Relaxed structures from a DFT study of these cases:
- an O vacancy with added 2 H near the interface of amorphous Al2O3 on amorphous InGa3Zn2O8
- an O vacancy near the interface of amorphous Al2O3 on amorphous InGa3Zn2O8

They can include metastable forms and reference structures, such as a clean host or a free molecule. Learned potentials proposed many of the starting structures, and made any amorphous part.

A periodic cell (Al52Ga30H2In10O157Zn20, charge +2), relaxed in r2SCAN:
271
Lattice="11 0 0 0 11 0 0 0 25.3497" pbc="T T T"
Ga 8.358 3.9 0.23
O 7.867 9.394 0.207
O 0.251 9.891 0.272
In 2.449 3.897 0.517
Zn 3.568 0.663 0.707
O 5.54 7.175 0.697
Zn 7.608 0.367 0.771
Ga 9.564 9.083 0.947
Ga 5.49 5.207 1.006
Ga 3.409 7.336 1.026
O 5.734 3.172 1.232
O 8.952 5.441 1.162
O 3.639 5.461 1.196
O 1.489 7.723 1.202
In 10.977 6.173 1.276
O 8.934 2.788 1.597
O 2.945 2.255 1.698
Zn 10.876 2.834 1.713
O 3.277 10.054 1.705
O 0.323 0.959 1.769
Zn 1.415 9.718 1.909
O 8.962 10.547 2.142
O 6.25 0.335 2.175
O 0.8 4.415 2.3
O 9.838 7.784 2.324
Ga 5.997 2.07 2.639
O 5.984 5.505 2.816
Zn 8.273 6.397 2.763
O 3.905 7.798 2.802
O 7.214 8.001 3.028
Ga 10.259 0.354 3.195
Zn 8.657 3.662 3.269
Ga 5.598 7.28 3.369
Ga 3.825 9.816 3.439
Ga 2.8 1.983 3.484
In 7.257 10.003 3.484
O 0.355 9.809 3.601
O 0.911 6.678 3.823
O 7.256 2.441 3.933
O 4.617 2.522 3.883
Zn 4.754 4.561 3.925
Ga 10.688 8.048 3.96
O 2.836 0.298 4.109
Ga 1.251 4.777 4.075
O 9.989 1.873 4.263
O 8.701 5.234 4.288
Zn 2.748 7.109 4.333
O 5.391 9.734 4.392
O 1.729 2.923 4.595
O 3.081 5.196 4.676
O 8.67 10.683 4.903
O 2.925 8.878 5.048
Zn 1.586 10.317 5.134
Ga 8.293 1.525 5.204
O 5.168 7.206 5.188
Ga 5.467 2.436 5.579
O 5.891 4.244 5.625
O 10.024 7.992 5.637
O 0.503 4.692 5.821
Zn 10.694 2.893 5.863
Ga 4.593 8.835 5.983
O 6.638 1.123 6.097
In 7.802 4.988 6.2
Zn 4.798 5.835 6.421
O 8.737 2.868 6.487
In 2.42 3.858 6.547
Zn 10.739 6.32 6.595
O 4.024 2.423 6.742
In 9.123 9.577 6.684
O 0.544 10.292 6.696
O 4.518 10.436 6.992
O 7.09 9.159 7.199
O 0.943 2.441 7.435
Ga 6.297 10.798 7.382
O 9.174 5.749 7.483
O 1.326 7.049 7.468
Zn 1.522 0.581 7.749
O 3.629 5.083 7.75
O 6.316 5.99 7.654
O 4.212 8.038 7.792
Ga 0.851 8.742 7.773
O 8.854 0.258 8.059
Ga 4.436 1.914 8.453
In 8.028 2.21 8.459
O 10.11 8.871 8.482
O 6.12 1.161 8.688
Zn 2.892 6.707 8.677
Ga 3.855 9.78 8.68
In 6.185 7.816 8.761
O 3.139 0.737 8.905
O 2.022 9.529 8.903
Ga 5.466 4.821 8.953
O 7.136 3.984 9.118
Ga 0.37 2.724 9.207
Zn 8.786 5.107 9.236
O 9.646 3.209 9.503
O 5.489 9.697 9.62
O 0.244 0.871 9.725
O 4.517 3.29 9.664
O 1.634 3.953 9.774
Ga 9.594 10.911 9.758
Ga 9.498 7.901 9.907
O 4.881 6.296 9.961
O 7.772 7.338 10
Zn 1.895 0.042 10.363
O 10.062 6.224 10.357
Zn 6.303 0.225 10.55
O 8.209 0.976 10.551
O 2.141 6.948 10.596
Ga 3.089 3.354 10.802
O 9.796 9.464 10.987
In 0.783 5.423 11.102
O 3.007 9.826 11.317
O 2.462 1.774 11.527
In 9.13 2.578 11.615
Zn 7.854 6.288 11.709
Ga 4.448 6.363 11.749
O 0.006 3.519 11.92
Ga 2.219 8.307 11.87
O 5.328 1.029 12.04
O 3.52 4.685 12.029
O 8.236 4.451 12.149
O 6.095 6.854 12.438
Zn 3.671 0.203 12.5
O 10.296 1.119 12.82
Ga 1.079 1.589 12.785
Ga 9.864 9.085 12.819
O 3.507 7.473 12.963
O 8.535 7.789 12.998
O 0.662 8.345 12.982
O 0.647 5.651 13.236
Ga 6.182 1.885 13.374
O 1.959 0.096 13.491
Ga 6.763 8.221 13.509
O 8.029 2.125 13.621
Al 0.069 4.061 13.611
O 5.984 3.691 13.67
Zn 4.1 4.144 13.746
Al 7.838 4.068 13.824
O 6.593 10.01 13.753
O 1.302 2.886 14.059
Al 0.741 7.058 14.231
O 9.738 10.028 14.399
Ga 9.465 0.951 14.554
O 9.593 4.052 14.566
O 7.522 5.552 14.85
Al 3.749 7.499 14.786
O 4.219 5.709 15.019
O 5.536 1.365 15.092
O 5.809 7.598 15.099
O 3.372 9.298 15.072
Al 2.01 10.478 15.109
O 2.108 6.791 15.263
O 10.39 7.298 15.308
Al 6.506 10.854 15.266
O 3.314 3.433 15.499
Al 5.884 5.783 15.626
Al 8.843 6.492 15.664
Al 1.505 2.505 15.819
O 8.102 0.361 15.886
O 10.599 1.895 15.875
Al 2.585 5.135 15.881
Al 9.978 9.01 15.887
O 2.344 0.943 16.031
Al 4.835 2.703 16.134
O 8.312 8.196 16.074
O 0.702 9.664 16.053
O 0.895 4.278 16.169
Al 9.95 3.581 16.337
O 5.868 4.123 16.482
O 5.774 9.832 16.481
Al 6.627 8.238 16.677
Al 4.105 9.389 16.693
O 8.214 2.893 16.852
O 9.137 5.209 16.902
O 4.126 7.683 17.018
Al 7.453 4.45 17.233
O 6.766 6.34 17.223
Al 8.07 1.245 17.421
O 4.392 1.968 17.639
O 2.713 5.337 17.63
O 2.971 10.193 17.669
O 1.639 2.505 17.804
Al 1.218 9.623 17.773
Al 2.786 1.03 17.899
Al 2.97 7.009 18.148
O 10.223 9.095 18.117
O 10.416 3.463 18.202
Al 1.278 4.329 18.208
O 6.635 0.692 18.309
O 1.466 7.956 18.291
O 6.907 8.606 18.414
O 9.442 0.838 18.469
Al 0.027 1.796 18.539
O 0.955 0.173 18.616
O 0.239 5.742 18.704
Al 10.758 7.442 18.838
H 7.784 4.526 18.873
Al 9.604 5 18.898
Al 7.292 6.961 18.893
O 9.007 6.764 19.04
Al 5.222 1.636 19.184
Al 6.463 10.146 19.339
Al 9.529 10.284 19.336
O 3.489 0.97 19.657
O 4.858 9.378 19.724
O 3.618 6.806 19.767
O 1.949 4.211 20.012
O 6.099 6.31 20.014
O 6.038 3.041 20.125
O 8.024 10.071 20.22
O 0.524 1.878 20.273
Al 1.052 0.137 20.49
O 5.801 0.552 20.595
O 2.209 9.741 20.61
O 9.729 4.645 20.662
Al 2.924 5.513 20.726
O 10.951 7.603 20.665
Al 5.008 7.813 20.655
Al 3.884 10.53 20.672
Al 5.949 4.723 20.78
O 10.505 10.297 20.785
H 10.228 8.106 21.073
Al 1.384 3.029 21.22
Al 6.594 1.888 21.489
O 4.278 4.627 21.468
Al 0.019 5.728 21.52
Al 1.899 8.237 21.623
O 6.408 8.415 21.605
O 1.726 6.378 21.681
O 3.703 8.158 21.928
Al 7.665 9.53 21.888
O 8.27 2.334 21.993
O 7.17 4.873 22.096
Al 8.835 4.172 22.157
O 1.084 0.377 22.284
O 2.713 2.434 22.281
O 0.519 4.055 22.362
O 3.998 10.932 22.479
Al 10.69 10.203 22.627
O 9.78 6.066 22.716
O 9.189 8.999 22.663
O 5.637 2.522 22.841
Al 4.103 3.405 22.76
O 7.144 0.045 22.853
O 0.886 8.825 23.035
Al 2.549 0.805 23.069
O 5.038 6.322 23.416
Al 8.455 1.298 23.463
Al 6.627 5.77 23.543
Al 4.294 7.86 23.541
Al 9.277 7.456 23.602
Al 5.431 10.787 23.567
O 9.978 0.452 23.859
O 9.301 3.8 23.919
Al 0.073 3.961 24.061
O 7.623 7.111 24.119
O 5.448 9.119 24.149
O 4.04 3.486 24.497
O 2.923 7.979 24.632
O 2.127 0.533 24.715
Al 5.716 2.602 24.807
Al 1.105 8.377 24.807
O 5.114 0.879 24.894
O 7.541 1.906 24.855
O 6.669 4.562 24.878
O 0.943 5.165 24.988
O 10.331 7.69 24.994
O 0.506 2.579 25.07
Al 6.633 8.219 25.139
Al 0.424 0.745 25.259

A periodic cell (Al52Ga30H2In10O157Zn20, charge +2), relaxed in r2SCAN:
271
Lattice="11 0 0 0 11 0 0 0 25.3497" pbc="T T T"
Ga 8.346 3.921 0.244
O 7.874 9.395 0.204
O 0.256 9.881 0.285
In 2.457 3.891 0.518
O 5.52 7.168 0.559
Zn 3.58 0.662 0.712
Zn 7.628 0.376 0.77
Ga 9.571 9.078 0.945
Ga 5.503 5.224 0.986
Ga 3.404 7.33 1.043
O 5.777 3.194 1.222
O 3.65 5.457 1.188
O 8.934 5.456 1.177
O 1.494 7.717 1.213
In 10.974 6.169 1.294
O 8.931 2.801 1.603
O 2.974 2.26 1.699
O 3.285 10.054 1.709
O 0.337 0.945 1.791
Zn 10.873 2.818 1.751
Zn 1.42 9.727 1.919
O 8.971 10.55 2.135
O 6.26 0.349 2.168
O 0.798 4.409 2.313
O 9.841 7.787 2.327
Ga 6.014 2.084 2.632
O 5.987 5.54 2.793
Zn 8.268 6.412 2.776
O 3.927 7.795 2.798
O 7.204 8.02 2.98
Ga 10.259 0.342 3.214
Zn 8.658 3.683 3.274
Ga 5.61 7.301 3.404
Ga 3.836 9.822 3.442
Ga 2.818 1.988 3.485
In 7.265 10.015 3.474
O 0.366 9.804 3.611
O 0.918 6.678 3.819
O 7.266 2.45 3.934
O 4.634 2.534 3.873
Zn 4.768 4.573 3.907
Ga 10.694 8.046 3.962
O 2.853 0.305 4.111
Ga 1.263 4.778 4.08
O 10.002 1.88 4.263
O 8.694 5.25 4.298
Zn 2.75 7.116 4.336
O 5.406 9.723 4.386
O 1.749 2.927 4.595
O 3.096 5.206 4.667
O 8.689 10.689 4.885
O 2.94 8.884 5.04
Zn 1.6 10.328 5.138
Ga 8.304 1.531 5.202
O 5.186 7.215 5.207
Ga 5.485 2.446 5.571
O 5.901 4.257 5.607
O 10.005 7.978 5.626
O 0.513 4.691 5.821
Zn 10.696 2.898 5.871
Ga 4.6 8.842 5.995
O 6.648 1.121 6.085
In 7.805 4.998 6.217
Zn 4.796 5.826 6.414
O 8.743 2.871 6.487
In 2.428 3.847 6.546
Zn 10.742 6.319 6.595
O 4.046 2.43 6.737
In 9.126 9.575 6.675
O 0.533 10.29 6.679
O 4.523 10.447 6.99
O 7.089 9.163 7.187
O 0.951 2.438 7.431
O 1.347 7.056 7.426
Ga 6.304 10.805 7.38
O 9.188 5.74 7.496
O 6.315 5.998 7.646
O 3.63 5.08 7.744
Zn 1.507 0.566 7.766
O 4.209 8.05 7.795
Ga 0.855 8.739 7.757
O 8.861 0.255 8.051
Ga 4.447 1.919 8.451
In 8.039 2.213 8.46
O 10.113 8.843 8.452
O 6.132 1.167 8.685
Zn 2.888 6.705 8.669
Ga 3.855 9.795 8.682
In 6.184 7.823 8.76
O 3.149 0.748 8.91
Ga 5.464 4.823 8.944
O 2.014 9.561 8.875
O 7.135 3.986 9.092
Ga 0.376 2.735 9.201
Zn 8.778 5.113 9.254
O 9.652 3.213 9.503
O 5.493 9.707 9.617
O 0.251 0.878 9.708
O 4.52 3.293 9.663
Ga 9.602 10.919 9.748
O 1.638 3.953 9.781
O 4.867 6.299 9.943
Ga 9.498 7.895 9.888
O 7.773 7.33 9.983
Zn 1.901 0.067 10.369
O 10.049 6.226 10.378
O 8.222 0.978 10.548
Zn 6.312 0.234 10.552
O 2.087 6.957 10.556
Ga 3.093 3.352 10.805
O 9.828 9.467 10.952
In 0.772 5.418 11.118
O 2.991 9.824 11.303
O 2.473 1.771 11.542
In 9.149 2.575 11.617
Ga 4.478 6.349 11.735
Zn 7.878 6.301 11.729
Ga 2.189 8.3 11.836
O 0.007 3.535 11.933
O 5.342 1.024 12.049
O 3.537 4.684 12.026
O 8.241 4.442 12.129
O 6.104 6.867 12.423
Zn 3.698 0.176 12.496
O 10.33 1.124 12.826
Ga 1.115 1.567 12.822
Ga 9.871 9.093 12.784
O 3.508 7.481 12.897
O 8.516 7.84 12.951
O 0.656 8.332 12.983
O 0.672 5.642 13.259
Ga 6.205 1.846 13.408
O 2.005 0.073 13.519
Ga 6.758 8.242 13.522
O 8.052 2.117 13.614
Al 0.073 4.058 13.631
O 5.998 3.664 13.677
Zn 4.111 4.114 13.742
Al 7.853 4.073 13.81
O 6.592 10.035 13.775
O 1.307 2.881 14.077
Al 0.727 7.05 14.256
O 9.732 10.046 14.354
Ga 9.475 0.974 14.557
O 9.594 4.028 14.586
O 7.558 5.595 14.75
Al 3.781 7.494 14.68
O 4.225 5.71 14.99
O 5.559 1.34 15.126
O 5.76 7.616 15.058
O 3.38 9.249 15.125
Al 2.031 10.466 15.145
O 2.138 6.817 15.257
O 10.329 7.288 15.278
Al 6.54 10.82 15.323
O 3.33 3.432 15.502
Al 5.92 5.778 15.55
Al 1.515 2.526 15.84
Al 8.744 6.538 15.764
Al 9.955 9.003 15.796
O 8.135 0.392 15.896
O 10.599 1.917 15.91
Al 2.616 5.151 15.879
O 2.328 0.951 16.049
Al 4.857 2.702 16.139
O 8.298 8.268 16.14
O 0.67 9.672 16.065
O 0.926 4.305 16.175
Al 9.913 3.596 16.357
O 5.881 4.122 16.459
O 5.826 9.801 16.547
Al 4.157 9.36 16.722
Al 6.583 8.129 16.834
O 8.206 2.949 16.922
O 9.12 5.251 16.973
O 6.822 6.321 17.059
O 4.366 7.707 17.225
Al 7.404 4.538 17.309
Al 8.102 1.277 17.432
O 2.747 5.346 17.643
O 4.399 1.991 17.653
O 3.015 10.216 17.653
O 1.667 2.541 17.825
Al 1.256 9.639 17.769
Al 2.804 1.044 17.909
O 10.443 3.474 18.203
Al 1.249 4.383 18.173
Al 3.109 6.983 18.181
O 1.657 7.978 18.205
O 6.651 0.73 18.3
O 10.363 9.031 18.298
O 9.482 0.816 18.461
Al 0.057 1.8 18.525
O 0.138 5.819 18.528
O 6.977 8.637 18.518
O 1.004 0.193 18.615
H 7.833 4.553 18.942
Al 9.602 4.97 18.888
Al 0.111 7.502 18.969
Al 5.239 1.656 19.188
Al 6.484 10.228 19.35
Al 9.588 10.273 19.366
O 8.933 6.837 19.609
O 3.527 0.964 19.67
Al 7.283 7.451 19.75
O 4.915 9.379 19.841
O 3.499 6.818 19.887
O 5.963 6.307 19.993
O 6.081 3.054 20.103
O 1.808 4.338 20.081
O 8.061 10.147 20.234
O 0.533 1.881 20.267
Al 1.063 0.143 20.503
H 9.214 6.652 20.526
O 5.862 0.586 20.596
O 9.837 4.659 20.638
O 2.203 9.739 20.615
O 0.371 7.436 20.691
Al 4.885 7.77 20.693
Al 3.847 10.514 20.698
Al 5.959 4.72 20.758
O 10.524 10.316 20.823
Al 2.916 5.491 20.866
Al 1.327 3.045 21.241
O 6.74 8.23 21.316
O 4.297 4.547 21.437
Al 6.651 1.927 21.471
Al 0.194 5.762 21.589
Al 1.845 8.167 21.62
Al 7.753 9.579 21.891
O 8.322 2.355 22.005
O 7.239 4.895 22.028
O 3.713 8.257 21.967
Al 8.939 4.21 22.146
O 1.907 6.259 22.068
O 1.095 0.389 22.296
O 2.687 2.458 22.284
O 0.441 4.007 22.415
O 4.011 10.985 22.481
O 9.781 6.109 22.616
Al 10.722 10.187 22.637
O 9.202 9.052 22.734
O 7.165 0.042 22.845
O 5.668 2.513 22.834
Al 4.116 3.367 22.751
Al 2.547 0.824 23.081
O 0.908 8.83 23.07
O 5.118 6.384 23.192
Al 8.489 1.306 23.465
Al 6.671 5.77 23.488
Al 9.327 7.475 23.573
Al 4.293 7.848 23.562
Al 5.446 10.827 23.552
O 10.005 0.467 23.882
O 9.296 3.871 23.95
O 5.531 9.111 24.005
Al 0.064 3.942 24.119
O 7.662 7.112 24.071
O 4.057 3.481 24.488
O 2.135 0.542 24.729
O 2.952 7.99 24.665
O 7.559 1.911 24.847
Al 5.739 2.611 24.801
O 6.659 4.579 24.838
Al 1.118 8.37 24.819
O 5.136 0.882 24.904
O 0.943 5.157 25.014
O 10.348 7.667 24.995
O 0.505 2.569 25.112
Al 6.669 8.221 25.08
Al 0.426 0.736 25.275

A periodic cell (Al52Ga30H2In10O157Zn20, charge +2), relaxed in r2SCAN:
271
Lattice="11 0 0 0 11 0 0 0 25.3497" pbc="T T T"
O 7.862 9.4 0.219
Ga 8.331 3.922 0.287
O 0.256 9.886 0.291
In 2.46 3.904 0.512
Zn 3.571 0.662 0.71
O 5.54 7.183 0.672
Zn 7.599 0.361 0.782
Ga 9.566 9.086 0.945
Ga 5.495 5.222 1.01
Ga 3.427 7.348 1.019
O 5.769 3.182 1.242
O 3.645 5.468 1.191
O 8.948 5.458 1.194
O 1.498 7.715 1.196
In 10.976 6.181 1.256
O 8.938 2.801 1.627
O 2.962 2.264 1.694
Zn 10.88 2.842 1.718
O 3.281 10.058 1.713
O 0.326 0.971 1.77
Zn 1.424 9.698 1.915
O 8.966 10.552 2.148
O 6.249 0.337 2.191
O 0.812 4.428 2.282
O 9.848 7.793 2.323
Ga 6.007 2.074 2.647
O 5.989 5.519 2.817
Zn 8.285 6.411 2.791
O 3.917 7.803 2.8
O 7.221 8.007 3.038
Ga 10.267 0.36 3.192
Zn 8.666 3.666 3.303
Ga 5.605 7.29 3.379
Ga 3.836 9.826 3.444
Ga 2.81 1.99 3.478
In 7.266 10.008 3.491
O 0.365 9.817 3.603
O 0.922 6.685 3.823
O 4.625 2.53 3.883
Zn 4.764 4.566 3.925
O 7.258 2.441 3.952
Ga 10.699 8.055 3.956
O 2.852 0.31 4.115
Ga 1.26 4.785 4.064
O 9.995 1.873 4.27
O 8.707 5.242 4.311
Zn 2.758 7.116 4.33
O 5.4 9.737 4.4
O 1.733 2.932 4.58
O 3.089 5.201 4.674
O 8.676 10.684 4.911
O 2.933 8.885 5.047
Zn 1.596 10.328 5.131
Ga 8.303 1.522 5.215
O 5.169 7.211 5.193
Ga 5.48 2.439 5.577
O 5.899 4.249 5.626
O 10.029 7.992 5.63
O 0.512 4.697 5.812
Zn 10.698 2.903 5.863
Ga 4.598 8.84 5.987
O 6.648 1.127 6.111
In 7.806 4.995 6.219
Zn 4.804 5.835 6.418
O 8.746 2.872 6.492
In 2.429 3.861 6.536
Zn 10.746 6.323 6.587
O 4.032 2.425 6.738
In 9.124 9.57 6.682
O 0.559 10.297 6.694
O 4.524 10.44 6.998
O 7.092 9.156 7.2
O 0.951 2.448 7.428
Ga 6.304 10.797 7.388
O 9.186 5.76 7.491
O 1.339 7.052 7.454
Zn 1.53 0.59 7.739
O 3.639 5.079 7.748
O 6.322 5.993 7.651
O 4.217 8.04 7.792
Ga 0.866 8.745 7.765
O 8.853 0.253 8.056
Ga 4.441 1.914 8.449
In 8.031 2.208 8.457
O 10.122 8.865 8.465
O 6.123 1.16 8.695
Zn 2.9 6.708 8.664
Ga 3.86 9.78 8.685
In 6.19 7.815 8.762
O 3.139 0.74 8.9
Ga 5.469 4.818 8.948
O 2.029 9.52 8.913
O 7.143 3.985 9.104
Ga 0.378 2.726 9.202
Zn 8.798 5.103 9.239
O 9.653 3.208 9.494
O 5.494 9.695 9.625
O 0.249 0.872 9.715
O 4.525 3.286 9.665
O 1.651 3.945 9.769
Ga 9.599 10.915 9.751
Ga 9.507 7.893 9.883
O 4.896 6.294 9.955
O 7.781 7.335 9.994
O 10.08 6.227 10.348
Zn 1.9 0.049 10.357
Zn 6.308 0.228 10.552
O 8.217 0.979 10.55
O 2.17 6.941 10.587
Ga 3.098 3.344 10.806
O 9.801 9.46 10.965
In 0.801 5.421 11.087
O 3.013 9.838 11.315
O 2.47 1.763 11.534
In 9.144 2.583 11.605
Zn 7.844 6.291 11.699
Ga 4.442 6.364 11.735
Ga 2.225 8.314 11.846
O 0.012 3.531 11.903
O 5.333 1.032 12.04
O 3.529 4.682 12.025
O 8.241 4.457 12.132
O 6.088 6.864 12.429
Zn 3.684 0.195 12.512
O 10.315 1.126 12.812
Ga 1.102 1.561 12.804
Ga 9.871 9.071 12.788
O 3.509 7.485 12.95
O 0.667 8.335 12.95
O 8.53 7.792 12.99
O 0.695 5.64 13.222
Ga 6.192 1.887 13.372
O 1.984 0.08 13.524
Ga 6.758 8.236 13.491
O 8.041 2.128 13.608
Al 0.092 4.058 13.592
O 5.997 3.695 13.653
Zn 4.116 4.15 13.743
O 6.591 10.024 13.748
Al 7.846 4.072 13.806
O 1.32 2.882 14.05
Al 0.771 7.052 14.203
O 9.753 10.031 14.356
Ga 9.473 0.953 14.538
O 9.609 4.055 14.542
O 7.53 5.554 14.837
Al 3.758 7.51 14.762
O 4.23 5.726 15.007
O 5.547 1.376 15.093
O 5.827 7.612 15.09
O 3.38 9.285 15.108
O 10.396 7.3 15.243
Al 2.029 10.482 15.157
O 2.123 6.805 15.261
Al 6.511 10.861 15.267
O 3.327 3.445 15.495
Al 5.892 5.805 15.618
Al 8.851 6.51 15.628
Al 1.532 2.523 15.816
Al 10.003 9.004 15.815
O 8.119 0.36 15.87
O 10.616 1.894 15.862
Al 2.602 5.151 15.883
O 2.358 0.965 16.049
Al 4.838 2.706 16.141
O 8.346 8.212 16.08
O 0.687 9.681 16.081
O 0.914 4.284 16.156
Al 9.964 3.567 16.302
O 5.864 4.139 16.463
O 5.786 9.838 16.482
Al 6.643 8.249 16.679
Al 4.124 9.374 16.73
O 8.224 2.891 16.819
O 9.145 5.217 16.861
O 4.208 7.675 17.077
Al 7.449 4.446 17.193
O 6.801 6.356 17.207
Al 8.094 1.24 17.413
O 2.758 5.332 17.636
O 4.408 1.986 17.655
O 2.976 10.207 17.666
O 1.657 2.541 17.824
Al 1.215 9.618 17.816
Al 2.794 1.04 17.925
O 10.401 3.46 18.188
Al 1.31 4.355 18.209
Al 3.032 6.996 18.184
O 6.654 0.698 18.298
O 1.554 7.952 18.271
O 10.324 9.073 18.256
O 6.939 8.619 18.413
O 9.464 0.816 18.459
Al 0.036 1.802 18.529
O 0.993 0.213 18.621
O 0.232 5.751 18.572
Al 9.617 5.043 18.706
H 7.789 4.546 18.805
Al 7.313 6.975 18.891
Al 10.9 7.447 18.99
O 9.03 6.763 19.122
Al 5.253 1.64 19.195
Al 6.479 10.158 19.344
Al 9.549 10.266 19.371
O 3.519 0.985 19.674
O 4.87 9.388 19.714
O 3.615 6.803 19.837
O 6.129 6.302 20.013
O 6.113 3.03 20.134
O 1.896 4.316 20.08
O 8.033 10.091 20.228
O 0.513 1.922 20.269
Al 1.048 0.172 20.504
O 5.836 0.553 20.595
O 9.474 4.759 20.59
H 9.048 5.642 20.649
O 2.197 9.78 20.603
O 0.341 7.457 20.712
Al 5.024 7.835 20.672
Al 3.871 10.517 20.68
Al 6.004 4.71 20.785
Al 2.977 5.522 20.842
O 10.509 10.338 20.812
Al 1.338 3.076 21.236
Al 6.639 1.868 21.509
O 4.34 4.575 21.457
Al 1.864 8.228 21.583
O 6.437 8.422 21.595
Al 0.24 5.929 21.725
O 3.71 8.267 21.907
Al 7.683 9.547 21.888
O 8.32 2.345 22.044
O 7.212 4.875 22.124
O 1.96 6.285 22.057
O 1.075 0.417 22.294
O 2.652 2.516 22.332
O 0.296 4.057 22.306
Al 8.879 4.145 22.258
O 3.997 0 22.477
Al 10.694 10.189 22.624
O 9.773 6.103 22.669
O 9.168 9.066 22.732
O 7.144 0.079 22.844
O 5.657 2.506 22.85
Al 4.125 3.394 22.768
O 0.901 8.844 23.049
Al 2.535 0.839 23.078
O 5.047 6.364 23.345
Al 8.467 1.273 23.497
Al 6.624 5.791 23.543
Al 4.279 7.892 23.514
Al 9.276 7.498 23.58
Al 5.426 10.817 23.561
O 9.998 0.459 23.895
O 9.294 3.857 24.006
Al 0.062 3.946 24.082
O 7.63 7.123 24.113
O 5.453 9.142 24.127
O 4.065 3.487 24.505
O 2.942 8.01 24.643
O 2.131 0.533 24.723
Al 5.73 2.603 24.82
Al 1.119 8.389 24.803
O 5.128 0.883 24.914
O 7.553 1.909 24.875
O 6.66 4.587 24.884
O 0.951 5.164 24.956
O 10.338 7.684 24.981
O 0.523 2.576 25.067
Al 6.631 8.235 25.119
Al 0.425 0.737 25.263
